Relaxed structures: I4/mmm Ba2SnO4(001) on Ima2 Ba2In2O5(100)

2 cells of Ba2SnO4(001) on 1 of Ba2In2O5(100), with [110] along [001]; the film is strained by +4.2% and +1.7% in the plane and −1.8% along its normal. The learned potential PET-MAD placed the film on the substrate, for up to three pairs of terminations. DFT then relaxed up to 6 Å on each side of the interface, with the rest of the substrate held and the rest of the film rigid, and the same atoms of each slab alone.

The interface (24 Ba, 12 In, 54 O and 6 Sn atoms), relaxed in r2SCAN+rVV10:
96
Lattice="5.9602 0 0 0 6.109 0 0 0 60.48" pbc="T T F"
O 3.001 3.656 7.583
In 2.968 5.389 8.284
O 2.933 0.383 9.871
O 5.782 2.768 10.352
Ba 3.045 2.927 10.562
Ba 5.94 0.22 10.681
O 1.51 4.613 12.321
In 5.941 3.1 12.401
O 4.454 4.67 12.366
In 2.954 0.003 12.63
O 1.485 1.521 12.594
O 4.424 1.51 12.648
Ba 2.98 3.143 14.319
Ba 0 6.021 14.319
O 5.802 3.382 14.783
O 2.821 5.782 14.783
In 3.132 0.379 16.674
O 5.184 0.802 16.674
O 2.204 2.253 16.674
In 0.152 2.676 16.674
O 5.802 3.382 18.564
O 2.821 5.782 18.564
Ba 2.98 3.143 19.029
Ba 0 6.021 19.029
O 4.464 1.501 20.712
O 1.484 1.553 20.712
In 2.951 0 20.847
In 5.931 3.055 20.847
O 1.484 4.556 20.981
O 4.464 4.608 20.981
Ba 0 0.088 22.664
Ba 2.98 2.966 22.664
O 2.821 0.327 23.129
O 5.802 2.727 23.129
In 0.152 3.433 25.019
O 2.204 3.856 25.019
O 5.184 5.307 25.019
In 3.132 5.73 25.019
O 2.821 0.327 26.91
O 5.802 2.727 26.91
Ba 0 0.088 27.374
Ba 2.98 2.966 27.374
O 4.439 4.601 29.036
O 1.484 4.577 29.115
In 2.952 6.09 29.062
O 4.455 1.427 29.327
In 5.93 3.008 29.305
O 1.496 1.478 29.371
Ba 5.912 5.889 31.01
Ba 2.995 3.088 31.13
O 5.788 3.358 31.363
O 3.09 5.697 31.877
In 2.964 0.438 33.63
O 2.634 2.364 33.661
O 3.054 6.087 35.689
Ba 2.991 3.331 35.838
O 5.918 3.564 35.872
Ba 0.009 0.134 35.957
O 1.506 1.727 37.683
O 4.477 1.725 37.718
Sn 0.004 3.306 37.809
Sn 2.994 0.242 37.853
O 1.508 4.884 37.913
O 4.48 4.893 37.976
Ba 0.019 0.301 39.716
Ba 2.982 3.259 39.687
O 0.031 3.177 39.825
O 2.962 0.411 39.892
O 0.008 0.251 42.295
O 2.988 3.306 42.295
Ba 2.988 0.255 42.446
Ba 0.008 3.309 42.446
Sn 0.008 0.252 44.338
O 1.499 1.779 44.338
O 4.477 1.78 44.338
Sn 2.988 3.307 44.338
O 1.497 4.834 44.338
O 4.479 4.834 44.338
Ba 2.989 0.254 46.228
Ba 0.009 3.309 46.228
O 0.007 0.252 46.381
O 2.987 3.306 46.381
O 2.989 0.256 48.805
O 0.009 3.311 48.805
Ba 0.005 0.253 48.959
Ba 2.985 3.308 48.959
Sn 2.991 0.253 50.848
O 1.497 1.778 50.845
O 4.478 1.781 50.846
Sn 0.01 3.308 50.848
O 1.498 4.836 50.846
O 4.477 4.832 50.845
Ba 0.013 0.253 52.726
Ba 2.993 3.308 52.726
O 2.987 0.251 52.862
O 0.007 3.306 52.862

The strained slab of I4/mmm Ba2SnO4(001) alone (12 Ba, 24 O and 6 Sn atoms), relaxed in r2SCAN+rVV10:
42
Lattice="5.9602 0 0 0 6.109 0 0 0 30.24" pbc="T T F"
O 2.985 0.402 6.593
O 5.934 3.099 6.593
Ba 5.94 0.317 6.738
Ba 2.976 3.181 6.737
O 1.479 4.804 8.51
O 4.46 4.805 8.524
Sn 2.968 0.218 8.598
Sn 5.949 3.281 8.598
O 1.478 1.749 8.681
O 4.458 1.751 8.696
Ba 5.951 0.189 10.494
Ba 2.966 3.312 10.494
O 2.961 0.116 10.637
O 5.957 3.383 10.637
O 5.949 0.219 13.074
O 2.969 3.274 13.074
Ba 2.97 0.223 13.225
Ba 5.95 3.277 13.225
Sn 5.95 0.221 15.117
O 1.48 1.747 15.118
O 4.459 1.748 15.117
Sn 2.97 3.275 15.117
O 1.479 4.802 15.117
O 4.46 4.802 15.118
Ba 2.97 0.222 17.008
Ba 5.951 3.277 17.008
O 5.949 0.22 17.16
O 2.969 3.274 17.16
O 2.97 0.224 19.585
O 5.95 3.279 19.585
Ba 5.946 0.221 19.738
Ba 2.966 3.276 19.738
Sn 2.972 0.221 21.627
O 1.478 1.746 21.624
O 4.46 1.749 21.626
Sn 5.952 3.276 21.627
O 1.479 4.804 21.626
O 4.458 4.8 21.624
Ba 5.954 0.221 23.506
Ba 2.974 3.276 23.506
O 2.968 0.219 23.642
O 5.948 3.274 23.642
